Relaxed structures from a DFT study of these cases:
- methanethiol adsorbed on bare W(110)
- the reaction MeSH → SMe* + H* (by S-H scission; MeSH = methanethiol) on bare W(110)
- the reaction MeSH → CH3S* + H* (by C-H scission; MeSH = methanethiol) on bare W(110)

They can include metastable forms and reference structures, such as a clean host or a free molecule. Learned potentials proposed many of the starting structures, and made any amorphous part.

A slab (CH4SW64), relaxed in r2SCAN+rVV10 with the first 32 atoms held:
70
Lattice="10.9511 0 0 -3.6504 10.3248 0 0 0 25" pbc="T T F"
W 0.913 1.291 6
W 3.65 1.291 6
W 6.388 1.291 6
W 9.126 1.291 6
W 0 3.872 6
W 2.738 3.872 6
W 5.476 3.872 6
W 8.213 3.872 6
W -0.913 6.453 6
W 1.825 6.453 6
W 4.563 6.453 6
W 7.301 6.453 6
W -1.825 9.034 6
W 0.913 9.034 6
W 3.65 9.034 6
W 6.388 9.034 6
W 0 0 8.235
W 2.738 0 8.235
W 5.476 0 8.235
W 8.213 0 8.235
W -0.913 2.581 8.235
W 1.825 2.581 8.235
W 4.563 2.581 8.235
W 7.301 2.581 8.235
W -1.825 5.162 8.235
W 0.913 5.162 8.235
W 3.65 5.162 8.235
W 6.388 5.162 8.235
W -2.738 7.744 8.235
W 0 7.744 8.235
W 2.738 7.744 8.235
W 5.476 7.744 8.235
W 0.913 1.289 10.478
W 3.648 1.291 10.471
W 6.386 1.291 10.48
W 9.128 1.293 10.482
W 0.002 3.87 10.477
W 2.741 3.871 10.47
W 5.475 3.872 10.478
W 8.211 3.87 10.482
W -0.926 6.449 10.468
W 1.819 6.46 10.487
W 4.558 6.459 10.482
W 7.298 6.453 10.474
W -1.82 9.029 10.482
W 0.918 9.028 10.487
W 3.664 9.038 10.47
W 6.391 9.034 10.474
W 0.003 0.002 12.642
W 2.741 0.021 12.645
W 5.48 0.031 12.614
W 8.221 0.001 12.635
W -0.913 2.582 12.647
W 1.83 2.577 12.642
W 4.559 2.586 12.645
W 7.303 2.581 12.648
W 0.91 5.136 12.613
W 3.648 5.145 12.644
W 6.386 5.16 12.643
W 9.117 5.163 12.634
W -2.738 7.749 12.643
W 5.476 7.739 12.644
W 2.775 7.722 12.706
W -0.036 7.764 12.705
S 1.365 7.756 14.682
H 1.415 5.526 15.502
H 1.331 8.829 15.52
C 1.379 6.496 15.999
H 0.465 6.598 16.582
H 2.27 6.64 16.608

A slab (CH4SW64), relaxed in r2SCAN+rVV10 with the first 32 atoms held:
70
Lattice="10.9511 0 0 -3.6504 10.3248 0 0 0 25" pbc="T T F"
W 0.913 1.291 6
W 3.65 1.291 6
W 6.388 1.291 6
W 9.126 1.291 6
W 0 3.872 6
W 2.738 3.872 6
W 5.476 3.872 6
W 8.213 3.872 6
W -0.913 6.453 6
W 1.825 6.453 6
W 4.563 6.453 6
W 7.301 6.453 6
W -1.825 9.034 6
W 0.913 9.034 6
W 3.65 9.034 6
W 6.388 9.034 6
W 0 0 8.235
W 2.738 0 8.235
W 5.476 0 8.235
W 8.213 0 8.235
W -0.913 2.581 8.235
W 1.825 2.581 8.235
W 4.563 2.581 8.235
W 7.301 2.581 8.235
W -1.825 5.162 8.235
W 0.913 5.162 8.235
W 3.65 5.162 8.235
W 6.388 5.162 8.235
W -2.738 7.744 8.235
W 0 7.744 8.235
W 2.738 7.744 8.235
W 5.476 7.744 8.235
W 0.909 1.291 10.479
W 3.64 1.276 10.46
W 6.38 1.293 10.485
W 9.124 1.291 10.476
W 0 3.871 10.472
W 2.742 3.864 10.483
W 5.475 3.872 10.477
W 8.208 3.878 10.484
W -0.909 6.451 10.479
W 1.827 6.452 10.476
W 4.572 6.451 10.483
W 7.311 6.468 10.459
W -1.825 9.034 10.479
W 0.915 9.031 10.48
W 3.651 9.034 10.473
W 6.386 9.037 10.48
W 2.75 0.016 12.629
W 5.49 0.004 12.645
W 7.348 2.549 12.635
W -0.907 2.579 12.646
W 1.827 2.597 12.643
W 9.128 5.147 12.644
W 0.908 5.166 12.645
W 3.606 5.194 12.637
W -0.004 7.746 12.64
W 2.732 7.747 12.646
W 5.46 7.737 12.644
W 8.201 7.725 12.629
W -3.647 10.322 12.638
W 4.567 10.321 12.646
W 4.57 2.593 12.703
W 6.379 5.152 12.702
S 5.545 3.825 14.578
H 6.427 3.202 15.439
H 3.746 5.082 15.525
C 4.566 4.517 15.972
H 4.181 3.689 16.566
H 5.213 5.173 16.553

A slab (CH4SW64), relaxed in r2SCAN+rVV10 with the first 32 atoms held:
70
Lattice="10.9511 0 0 -3.6504 10.3248 0 0 0 25" pbc="T T F"
W 0.913 1.291 6
W 3.65 1.291 6
W 6.388 1.291 6
W 9.126 1.291 6
W 0 3.872 6
W 2.738 3.872 6
W 5.476 3.872 6
W 8.213 3.872 6
W -0.913 6.453 6
W 1.825 6.453 6
W 4.563 6.453 6
W 7.301 6.453 6
W -1.825 9.034 6
W 0.913 9.034 6
W 3.65 9.034 6
W 6.388 9.034 6
W 0 0 8.235
W 2.738 0 8.235
W 5.476 0 8.235
W 8.213 0 8.235
W -0.913 2.581 8.235
W 1.825 2.581 8.235
W 4.563 2.581 8.235
W 7.301 2.581 8.235
W -1.825 5.162 8.235
W 0.913 5.162 8.235
W 3.65 5.162 8.235
W 6.388 5.162 8.235
W -2.738 7.744 8.235
W 0 7.744 8.235
W 2.738 7.744 8.235
W 5.476 7.744 8.235
W 0.907 1.291 10.477
W 3.632 1.275 10.451
W 6.376 1.294 10.486
W 9.117 1.297 10.488
W 0.001 3.868 10.471
W 2.744 3.865 10.487
W 5.479 3.869 10.485
W 8.205 3.882 10.486
W 1.834 6.447 10.482
W 4.571 6.449 10.487
W -0.906 6.453 10.479
W 7.309 6.476 10.451
W -1.825 9.034 10.478
W 0.915 9.028 10.479
W 3.654 9.034 10.471
W 6.386 9.039 10.477
W 2.741 0 12.631
W 1.817 2.576 12.644
W 0.914 5.146 12.642
W -1.819 5.169 12.627
W -2.737 7.74 12.631
W 0 7.743 12.642
W 2.754 7.747 12.642
W 5.478 7.753 12.644
W -3.632 10.312 12.64
W 1.822 10.317 12.628
W -0.907 2.586 12.666
W 4.524 2.553 12.67
W 7.319 2.568 12.716
W 3.608 5.192 12.668
W 6.401 5.209 12.67
W 4.56 10.318 12.666
H 8.591 1.669 13.801
S 5.863 3.598 14.388
C 6.089 3.438 16.193
H 6.047 2.376 16.43
H 7.061 3.863 16.435
H 5.285 3.985 16.681

A slab (CH4SW64), relaxed in r2SCAN+rVV10 with the first 32 atoms held:
70
Lattice="10.9511 0 0 -3.6504 10.3248 0 0 0 25" pbc="T T F"
W 0.913 1.291 6
W 3.65 1.291 6
W 6.388 1.291 6
W 9.126 1.291 6
W 0 3.872 6
W 2.738 3.872 6
W 5.476 3.872 6
W 8.213 3.872 6
W -0.913 6.453 6
W 1.825 6.453 6
W 4.563 6.453 6
W 7.301 6.453 6
W -1.825 9.034 6
W 0.913 9.034 6
W 3.65 9.034 6
W 6.388 9.034 6
W 0 0 8.235
W 2.738 0 8.235
W 5.476 0 8.235
W 8.213 0 8.235
W -0.913 2.581 8.235
W 1.825 2.581 8.235
W 4.563 2.581 8.235
W 7.301 2.581 8.235
W -1.825 5.162 8.235
W 0.913 5.162 8.235
W 3.65 5.162 8.235
W 6.388 5.162 8.235
W -2.738 7.744 8.235
W 0 7.744 8.235
W 2.738 7.744 8.235
W 5.476 7.744 8.235
W 0.914 1.288 10.477
W 3.65 1.292 10.476
W 6.388 1.291 10.481
W 9.126 1.29 10.48
W -0.004 3.868 10.471
W 2.726 3.88 10.484
W 5.475 3.871 10.475
W 8.212 3.874 10.477
W -0.901 6.444 10.485
W 1.829 6.459 10.469
W 4.567 6.452 10.475
W 7.303 6.453 10.475
W -1.826 9.032 10.475
W 0.91 9.035 10.478
W 3.651 9.035 10.48
W 6.389 9.034 10.481
W 2.738 0 12.644
W 5.475 0.004 12.644
W 1.827 2.559 12.628
W 4.561 2.583 12.646
W 7.295 2.578 12.644
W 10.031 2.565 12.627
W 3.667 5.166 12.624
W 6.388 5.161 12.643
W 9.113 5.153 12.633
W -2.732 7.74 12.641
W 5.48 7.745 12.643
W 0.004 7.757 12.63
W 2.747 7.754 12.627
W 7.3 10.319 12.645
W 8.213 -0.001 12.651
W 0.912 5.162 12.745
S 0.817 5.12 15.234
H 0.81 3.82 15.601
H 3.204 4.976 15.625
H 2.544 6.616 15.855
C 2.384 5.557 16.051
H 2.286 5.379 17.121

A slab (CH4SW64), relaxed in r2SCAN+rVV10 with the first 32 atoms held:
70
Lattice="10.9511 0 0 -3.6504 10.3248 0 0 0 25" pbc="T T F"
W 0.913 1.291 6
W 3.65 1.291 6
W 6.388 1.291 6
W 9.126 1.291 6
W 0 3.872 6
W 2.738 3.872 6
W 5.476 3.872 6
W 8.213 3.872 6
W -0.913 6.453 6
W 1.825 6.453 6
W 4.563 6.453 6
W 7.301 6.453 6
W -1.825 9.034 6
W 0.913 9.034 6
W 3.65 9.034 6
W 6.388 9.034 6
W 0 0 8.235
W 2.738 0 8.235
W 5.476 0 8.235
W 8.213 0 8.235
W -0.913 2.581 8.235
W 1.825 2.581 8.235
W 4.563 2.581 8.235
W 7.301 2.581 8.235
W -1.825 5.162 8.235
W 0.913 5.162 8.235
W 3.65 5.162 8.235
W 6.388 5.162 8.235
W -2.738 7.744 8.235
W 0 7.744 8.235
W 2.738 7.744 8.235
W 5.476 7.744 8.235
W 0.915 1.288 10.473
W 3.649 1.291 10.481
W 6.39 1.292 10.48
W 9.124 1.291 10.474
W -0.001 3.874 10.481
W 2.738 3.873 10.473
W 5.478 3.871 10.486
W 8.209 3.875 10.496
W 7.312 6.446 10.495
W -0.899 6.458 10.467
W 1.827 6.454 10.475
W 4.564 6.453 10.475
W -1.822 9.031 10.479
W 0.916 9.038 10.483
W 3.648 9.034 10.474
W 6.387 9.029 10.471
W 5.473 0.001 12.64
W 10.944 0 12.637
W -0.864 2.546 12.625
W 1.833 2.576 12.646
W 4.546 2.581 12.632
W 0.917 5.151 12.643
W 3.638 5.161 12.64
W -0.004 7.727 12.638
W 2.741 7.74 12.638
W -2.72 7.756 12.647
W 5.469 7.752 12.644
W -0.908 10.309 12.641
W 4.572 10.315 12.617
W 7.303 2.565 12.69
W -1.766 5.126 12.703
W 6.326 5.155 12.707
H 6.748 6.93 13.745
S 7.728 4.585 14.596
H 7.569 2.027 14.778
C 7.635 2.94 15.423
H 8.557 2.826 15.993
H 6.754 2.959 16.063

A slab (CH4SW64), relaxed in r2SCAN+rVV10 with the first 32 atoms held:
70
Lattice="10.9511 0 0 -3.6504 10.3248 0 0 0 25" pbc="T T F"
W 0.913 1.291 6
W 3.65 1.291 6
W 6.388 1.291 6
W 9.126 1.291 6
W 0 3.872 6
W 2.738 3.872 6
W 5.476 3.872 6
W 8.213 3.872 6
W -0.913 6.453 6
W 1.825 6.453 6
W 4.563 6.453 6
W 7.301 6.453 6
W -1.825 9.034 6
W 0.913 9.034 6
W 3.65 9.034 6
W 6.388 9.034 6
W 0 0 8.235
W 2.738 0 8.235
W 5.476 0 8.235
W 8.213 0 8.235
W -0.913 2.581 8.235
W 1.825 2.581 8.235
W 4.563 2.581 8.235
W 7.301 2.581 8.235
W -1.825 5.162 8.235
W 0.913 5.162 8.235
W 3.65 5.162 8.235
W 6.388 5.162 8.235
W -2.738 7.744 8.235
W 0 7.744 8.235
W 2.738 7.744 8.235
W 5.476 7.744 8.235
W 0.915 1.288 10.473
W 3.649 1.291 10.481
W 6.39 1.292 10.48
W 9.124 1.292 10.475
W -0.001 3.873 10.482
W 2.738 3.873 10.473
W 5.478 3.871 10.485
W 8.209 3.875 10.496
W 7.311 6.446 10.496
W -0.898 6.458 10.466
W 1.827 6.454 10.475
W 4.564 6.452 10.476
W -1.822 9.031 10.479
W 0.916 9.038 10.483
W 3.649 9.034 10.473
W 6.387 9.029 10.471
W 5.473 0.001 12.64
W 10.944 0.001 12.637
W -0.864 2.545 12.628
W 1.833 2.575 12.647
W 4.545 2.581 12.631
W 0.916 5.152 12.643
W 3.64 5.16 12.639
W -0.003 7.729 12.637
W 2.743 7.739 12.638
W -2.718 7.756 12.647
W 5.47 7.753 12.645
W -0.908 10.308 12.642
W 4.572 10.315 12.617
W 7.302 2.567 12.689
W -1.765 5.128 12.702
W 6.328 5.156 12.708
H 6.751 6.929 13.743
S 7.736 4.574 14.594
H 7.478 2.024 14.781
C 7.659 2.926 15.42
H 8.618 2.766 15.909
H 6.835 2.978 16.131

A slab (CH4SW64), relaxed in r2SCAN+rVV10 with the first 32 atoms held:
70
Lattice="10.9511 0 0 -3.6504 10.3248 0 0 0 25" pbc="T T F"
W 0.913 1.291 6
W 3.65 1.291 6
W 6.388 1.291 6
W 9.126 1.291 6
W 0 3.872 6
W 2.738 3.872 6
W 5.476 3.872 6
W 8.213 3.872 6
W -0.913 6.453 6
W 1.825 6.453 6
W 4.563 6.453 6
W 7.301 6.453 6
W -1.825 9.034 6
W 0.913 9.034 6
W 3.65 9.034 6
W 6.388 9.034 6
W 0 0 8.235
W 2.738 0 8.235
W 5.476 0 8.235
W 8.213 0 8.235
W -0.913 2.581 8.235
W 1.825 2.581 8.235
W 4.563 2.581 8.235
W 7.301 2.581 8.235
W -1.825 5.162 8.235
W 0.913 5.162 8.235
W 3.65 5.162 8.235
W 6.388 5.162 8.235
W -2.738 7.744 8.235
W 0 7.744 8.235
W 2.738 7.744 8.235
W 5.476 7.744 8.235
W 0.907 1.289 10.479
W 3.641 1.269 10.453
W 6.379 1.294 10.487
W 9.119 1.295 10.481
W 0.001 3.873 10.471
W 2.744 3.863 10.486
W 5.471 3.874 10.483
W 8.209 3.878 10.486
W 1.837 6.446 10.482
W 4.574 6.448 10.486
W -0.905 6.452 10.477
W 7.321 6.466 10.451
W -1.824 9.034 10.477
W 0.915 9.029 10.478
W 3.651 9.033 10.475
W 6.388 9.04 10.479
W 2.743 0 12.63
W 1.812 2.582 12.631
W 10.032 2.576 12.641
W -1.816 5.157 12.641
W 0.929 5.161 12.64
W -2.728 7.736 12.632
W 0 7.747 12.638
W 5.5 7.739 12.626
W 7.3 10.311 12.642
W 5.462 0.007 12.651
W 4.55 2.533 12.674
W 7.337 2.556 12.661
W 3.625 5.192 12.7
W 6.433 5.181 12.676
W 2.761 7.73 12.667
W 4.566 10.32 12.668
H 3.091 9.422 13.744
S 5.076 4.153 14.388
C 4.797 4.338 16.184
H 3.771 4.032 16.382
H 4.952 5.387 16.428
H 5.509 3.7 16.703

A slab (CH4SW64), relaxed in r2SCAN+rVV10 with the first 32 atoms held:
70
Lattice="10.9511 0 0 -3.6504 10.3248 0 0 0 25" pbc="T T F"
W 0.913 1.291 6
W 3.65 1.291 6
W 6.388 1.291 6
W 9.126 1.291 6
W 0 3.872 6
W 2.738 3.872 6
W 5.476 3.872 6
W 8.213 3.872 6
W -0.913 6.453 6
W 1.825 6.453 6
W 4.563 6.453 6
W 7.301 6.453 6
W -1.825 9.034 6
W 0.913 9.034 6
W 3.65 9.034 6
W 6.388 9.034 6
W 0 0 8.235
W 2.738 0 8.235
W 5.476 0 8.235
W 8.213 0 8.235
W -0.913 2.581 8.235
W 1.825 2.581 8.235
W 4.563 2.581 8.235
W 7.301 2.581 8.235
W -1.825 5.162 8.235
W 0.913 5.162 8.235
W 3.65 5.162 8.235
W 6.388 5.162 8.235
W -2.738 7.744 8.235
W 0 7.744 8.235
W 2.738 7.744 8.235
W 5.476 7.744 8.235
W 3.676 9.054 10.448
W 0.916 1.283 10.481
W 3.652 1.289 10.468
W 6.385 1.298 10.477
W 9.127 1.294 10.483
W -0.02 3.857 10.459
W 2.734 3.875 10.49
W 5.463 3.881 10.486
W 8.204 3.873 10.476
W -0.914 6.441 10.48
W 1.821 6.452 10.485
W 4.56 6.456 10.486
W 7.3 6.452 10.474
W -1.811 9.022 10.487
W 0.917 9.027 10.485
W 6.399 9.031 10.475
W 5.481 0.025 12.631
W 8.219 0.013 12.625
W 1.837 2.528 12.644
W 7.298 2.584 12.641
W 10.019 2.594 12.641
W -1.821 5.159 12.633
W 6.364 5.161 12.643
W -2.722 7.747 12.643
W 5.492 7.746 12.64
W 2.801 7.788 12.622
W 4.538 2.564 12.651
W 0.908 5.136 12.661
W 3.631 5.115 12.709
W -0.012 7.748 12.732
W -3.643 10.307 12.664
W -0.872 10.304 12.65
H 0.347 1.675 13.739
C 1.987 5.462 14.635
S 1.524 7.2 14.578
H 3.071 5.418 14.9
H 1.445 4.869 15.377
H 1.636 7.747 15.842
